Relaxed structures from a DFT study of SiH2Br adsorbed on Si-terminated tetragonal WSi2(112)

They can include metastable forms and reference structures, such as a clean host or a free molecule. Learned potentials proposed many of the starting structures, and made any amorphous part.

A slab (BrH2Si61W24), relaxed in rev-vdW-DF2 with the first 48 atoms held:
88
Lattice="12.8777 0 0 -3.2607 9.6582 0 0 0 25" pbc="T T F"
Si 3.079 3.092 6
Si 9.518 3.092 6
Si -0.154 6.311 6
Si 6.285 6.311 6
Si 3.051 9.531 6
Si 9.49 9.531 6
Si 5.51 2.3 6.67
Si 11.949 2.3 6.67
Si 2.276 5.519 6.67
Si 8.715 5.519 6.67
Si -0.957 8.739 6.67
Si 5.482 8.739 6.67
W 1.479 1.485 7.322
W 7.918 1.485 7.322
W 4.685 4.705 7.322
W 11.124 4.705 7.322
W 1.451 7.924 7.322
W 7.89 7.924 7.322
Si 3.887 0.671 7.973
Si 10.326 0.671 7.973
Si 0.654 3.89 7.973
Si 7.093 3.89 7.973
Si 3.86 7.109 7.973
Si 10.299 7.109 7.973
Si 3.085 3.098 8.643
Si 9.524 3.098 8.643
Si -0.148 6.317 8.643
Si 6.29 6.317 8.643
Si 3.057 9.537 8.643
Si 9.496 9.537 8.643
W 5.493 2.283 9.294
W 11.932 2.283 9.294
W 2.26 5.503 9.294
W 8.699 5.503 9.294
W -0.973 8.722 9.294
W 5.465 8.722 9.294
Si 1.462 1.468 9.946
Si 7.901 1.468 9.946
Si 4.668 4.688 9.946
Si 11.107 4.688 9.946
Si 1.435 7.907 9.946
Si 7.874 7.907 9.946
Si 3.893 0.676 10.616
Si 10.332 0.676 10.616
Si 0.66 3.896 10.616
Si 7.099 3.896 10.616
Si 3.866 7.115 10.616
Si 10.304 7.115 10.616
W 3.075 3.09 11.271
W 9.518 3.091 11.274
W -0.148 6.306 11.263
W 6.284 6.31 11.277
W 3.051 9.529 11.271
W 9.485 9.534 11.267
Si 5.499 2.298 11.877
Si 11.941 2.299 11.877
Si 2.268 5.518 11.879
Si 8.713 5.518 11.875
Si -0.956 8.738 11.874
Si 5.478 8.736 11.877
Si 1.462 1.453 12.757
Si 7.904 1.453 12.759
Si 4.668 4.673 12.766
Si 11.104 4.687 12.777
Si 1.435 7.891 12.763
Si 7.883 7.891 12.769
W 3.915 0.701 13.185
W 10.356 0.704 13.186
W 0.678 3.919 13.177
W 7.115 3.917 13.173
W 3.89 7.14 13.179
W 10.328 7.137 13.154
Si 3.082 3.05 13.888
Si 9.505 3.063 13.883
Si -0.159 6.266 13.89
Si 6.302 6.258 13.895
Si 3.057 9.485 13.886
Si 9.497 9.476 13.886
Si -0.739 2.217 14.374
Si 5.722 2.212 14.371
Si 2.462 5.439 14.381
Si -0.81 8.661 14.364
Si 5.677 8.652 14.376
Si 8.913 5.428 14.47
Si 8.994 5.421 16.815
H 8.38 4.208 17.434
Br -1.693 5.398 17.367
H 8.401 6.655 17.414

A slab (BrH2Si61W24), relaxed in rev-vdW-DF2 with the first 48 atoms held:
88
Lattice="12.8777 0 0 -3.2607 9.6582 0 0 0 25" pbc="T T F"
Si 3.079 3.092 6
Si 9.518 3.092 6
Si -0.154 6.311 6
Si 6.285 6.311 6
Si 3.051 9.531 6
Si 9.49 9.531 6
Si 5.51 2.3 6.67
Si 11.949 2.3 6.67
Si 2.276 5.519 6.67
Si 8.715 5.519 6.67
Si -0.957 8.739 6.67
Si 5.482 8.739 6.67
W 1.479 1.485 7.322
W 7.918 1.485 7.322
W 4.685 4.705 7.322
W 11.124 4.705 7.322
W 1.451 7.924 7.322
W 7.89 7.924 7.322
Si 3.887 0.671 7.973
Si 10.326 0.671 7.973
Si 0.654 3.89 7.973
Si 7.093 3.89 7.973
Si 3.86 7.109 7.973
Si 10.299 7.109 7.973
Si 3.085 3.098 8.643
Si 9.524 3.098 8.643
Si -0.148 6.317 8.643
Si 6.29 6.317 8.643
Si 3.057 9.537 8.643
Si 9.496 9.537 8.643
W 5.493 2.283 9.294
W 11.932 2.283 9.294
W 2.26 5.503 9.294
W 8.699 5.503 9.294
W -0.973 8.722 9.294
W 5.465 8.722 9.294
Si 1.462 1.468 9.946
Si 7.901 1.468 9.946
Si 4.668 4.688 9.946
Si 11.107 4.688 9.946
Si 1.435 7.907 9.946
Si 7.874 7.907 9.946
Si 3.893 0.676 10.616
Si 10.332 0.676 10.616
Si 0.66 3.896 10.616
Si 7.099 3.896 10.616
Si 3.866 7.115 10.616
Si 10.304 7.115 10.616
W 3.079 3.091 11.274
W 9.514 3.09 11.271
W -0.155 6.31 11.276
W 6.291 6.306 11.263
W 3.046 9.534 11.267
W 9.49 9.529 11.271
Si 5.502 2.299 11.877
Si 11.938 2.298 11.877
Si 2.274 5.518 11.875
Si 8.707 5.518 11.879
Si -0.961 8.736 11.878
Si 5.483 8.738 11.874
Si 1.465 1.453 12.758
Si 7.901 1.453 12.757
Si 4.665 4.688 12.778
Si 11.107 4.674 12.766
Si 1.444 7.891 12.769
Si 7.874 7.891 12.763
W 3.917 0.704 13.186
W 10.354 0.701 13.185
W 0.677 3.917 13.173
W 7.117 3.919 13.177
W 3.889 7.137 13.154
W 10.33 7.14 13.179
Si 3.065 3.064 13.883
Si 9.521 3.05 13.888
Si -0.136 6.257 13.895
Si 6.28 6.266 13.89
Si 3.058 9.476 13.886
Si 9.496 9.486 13.886
Si -0.717 2.213 14.371
Si 5.698 2.218 14.375
Si 8.901 5.439 14.381
Si -0.762 8.652 14.376
Si 5.629 8.662 14.363
Si 2.472 5.43 14.471
Si 2.555 5.424 16.815
H 1.942 4.21 17.434
Br 4.746 5.401 17.365
H 1.963 6.657 17.416

A slab (BrH2Si61W24), relaxed in rev-vdW-DF2 with the first 48 atoms held:
88
Lattice="12.8777 0 0 -3.2607 9.6582 0 0 0 25" pbc="T T F"
Si 3.079 3.092 6
Si 9.518 3.092 6
Si -0.154 6.311 6
Si 6.285 6.311 6
Si 3.051 9.531 6
Si 9.49 9.531 6
Si 5.51 2.3 6.67
Si 11.949 2.3 6.67
Si 2.276 5.519 6.67
Si 8.715 5.519 6.67
Si -0.957 8.739 6.67
Si 5.482 8.739 6.67
W 1.479 1.485 7.322
W 7.918 1.485 7.322
W 4.685 4.705 7.322
W 11.124 4.705 7.322
W 1.451 7.924 7.322
W 7.89 7.924 7.322
Si 3.887 0.671 7.973
Si 10.326 0.671 7.973
Si 0.654 3.89 7.973
Si 7.093 3.89 7.973
Si 3.86 7.109 7.973
Si 10.299 7.109 7.973
Si 3.085 3.098 8.643
Si 9.524 3.098 8.643
Si -0.148 6.317 8.643
Si 6.29 6.317 8.643
Si 3.057 9.537 8.643
Si 9.496 9.537 8.643
W 5.493 2.283 9.294
W 11.932 2.283 9.294
W 2.26 5.503 9.294
W 8.699 5.503 9.294
W -0.973 8.722 9.294
W 5.465 8.722 9.294
Si 1.462 1.468 9.946
Si 7.901 1.468 9.946
Si 4.668 4.688 9.946
Si 11.107 4.688 9.946
Si 1.435 7.907 9.946
Si 7.874 7.907 9.946
Si 3.893 0.676 10.616
Si 10.332 0.676 10.616
Si 0.66 3.896 10.616
Si 7.099 3.896 10.616
Si 3.866 7.115 10.616
Si 10.304 7.115 10.616
W 3.078 3.09 11.273
W 9.524 3.086 11.262
W -0.155 6.309 11.271
W 6.279 6.314 11.269
W 3.052 9.531 11.278
W 9.486 9.528 11.272
Si 5.506 2.299 11.876
Si 11.939 2.301 11.879
Si 2.272 5.518 11.875
Si 8.718 5.517 11.875
Si -0.967 8.736 11.877
Si 5.474 8.738 11.878
Si 1.462 1.454 12.761
Si 7.902 1.468 12.773
Si 4.678 4.669 12.772
Si 11.108 4.673 12.769
Si 1.437 7.891 12.76
Si 7.873 7.89 12.75
W 3.908 0.698 13.171
W 10.351 0.699 13.18
W 0.687 3.922 13.179
W 7.124 3.916 13.155
W 3.89 7.144 13.185
W 10.325 7.14 13.184
Si 3.099 3.034 13.889
Si 9.521 3.053 13.882
Si 6.287 6.249 13.893
Si -0.149 6.266 13.887
Si 3.037 9.501 13.889
Si 9.493 9.483 13.888
Si -0.722 2.206 14.379
Si 2.494 5.418 14.369
Si 8.846 5.456 14.365
Si -0.743 8.65 14.372
Si 5.687 8.639 14.374
Si 5.709 2.204 14.471
Si 5.618 2.36 16.812
Br 4.946 4.46 17.309
H 6.97 2.186 17.425
H 4.643 1.427 17.451

A slab (BrH2Si61W24), relaxed in rev-vdW-DF2 with the first 48 atoms held:
88
Lattice="12.8777 0 0 -3.2607 9.6582 0 0 0 25" pbc="T T F"
Si 3.079 3.092 6
Si 9.518 3.092 6
Si -0.154 6.311 6
Si 6.285 6.311 6
Si 3.051 9.531 6
Si 9.49 9.531 6
Si 5.51 2.3 6.67
Si 11.949 2.3 6.67
Si 2.276 5.519 6.67
Si 8.715 5.519 6.67
Si -0.957 8.739 6.67
Si 5.482 8.739 6.67
W 1.479 1.485 7.322
W 7.918 1.485 7.322
W 4.685 4.705 7.322
W 11.124 4.705 7.322
W 1.451 7.924 7.322
W 7.89 7.924 7.322
Si 3.887 0.671 7.973
Si 10.326 0.671 7.973
Si 0.654 3.89 7.973
Si 7.093 3.89 7.973
Si 3.86 7.109 7.973
Si 10.299 7.109 7.973
Si 3.085 3.098 8.643
Si 9.524 3.098 8.643
Si -0.148 6.317 8.643
Si 6.29 6.317 8.643
Si 3.057 9.537 8.643
Si 9.496 9.537 8.643
W 5.493 2.283 9.294
W 11.932 2.283 9.294
W 2.26 5.503 9.294
W 8.699 5.503 9.294
W -0.973 8.722 9.294
W 5.465 8.722 9.294
Si 1.462 1.468 9.946
Si 7.901 1.468 9.946
Si 4.668 4.688 9.946
Si 11.107 4.688 9.946
Si 1.435 7.907 9.946
Si 7.874 7.907 9.946
Si 3.893 0.676 10.616
Si 10.332 0.676 10.616
Si 0.66 3.896 10.616
Si 7.099 3.896 10.616
Si 3.866 7.115 10.616
Si 10.304 7.115 10.616
W 3.079 3.091 11.271
W 9.513 3.09 11.272
W -0.155 6.31 11.275
W 6.29 6.306 11.263
W 3.046 9.533 11.268
W 9.49 9.528 11.272
Si 5.502 2.299 11.877
Si 11.938 2.299 11.876
Si 2.274 5.517 11.877
Si 8.706 5.519 11.879
Si -0.961 8.736 11.878
Si 5.483 8.738 11.875
Si 1.468 1.453 12.755
Si 7.9 1.452 12.757
Si 4.663 4.685 12.775
Si 11.108 4.673 12.763
Si 1.445 7.89 12.765
Si 7.875 7.892 12.766
W 3.918 0.704 13.185
W 10.355 0.702 13.184
W 0.678 3.919 13.169
W 7.115 3.919 13.179
W 3.889 7.136 13.162
W 10.331 7.141 13.179
Si 9.521 3.045 13.889
Si 3.061 3.052 13.887
Si -0.135 6.252 13.894
Si 6.286 6.269 13.882
Si 3.057 9.476 13.885
Si 9.497 9.482 13.889
Si -0.696 2.203 14.366
Si 5.697 2.215 14.375
Si 8.921 5.426 14.378
Si -0.744 8.639 14.375
Si 5.628 8.667 14.364
Si 2.49 5.406 14.476
Si 2.546 5.27 16.822
H 3.913 5.594 17.332
Br 2.11 3.147 17.453
H 1.544 6.154 17.49
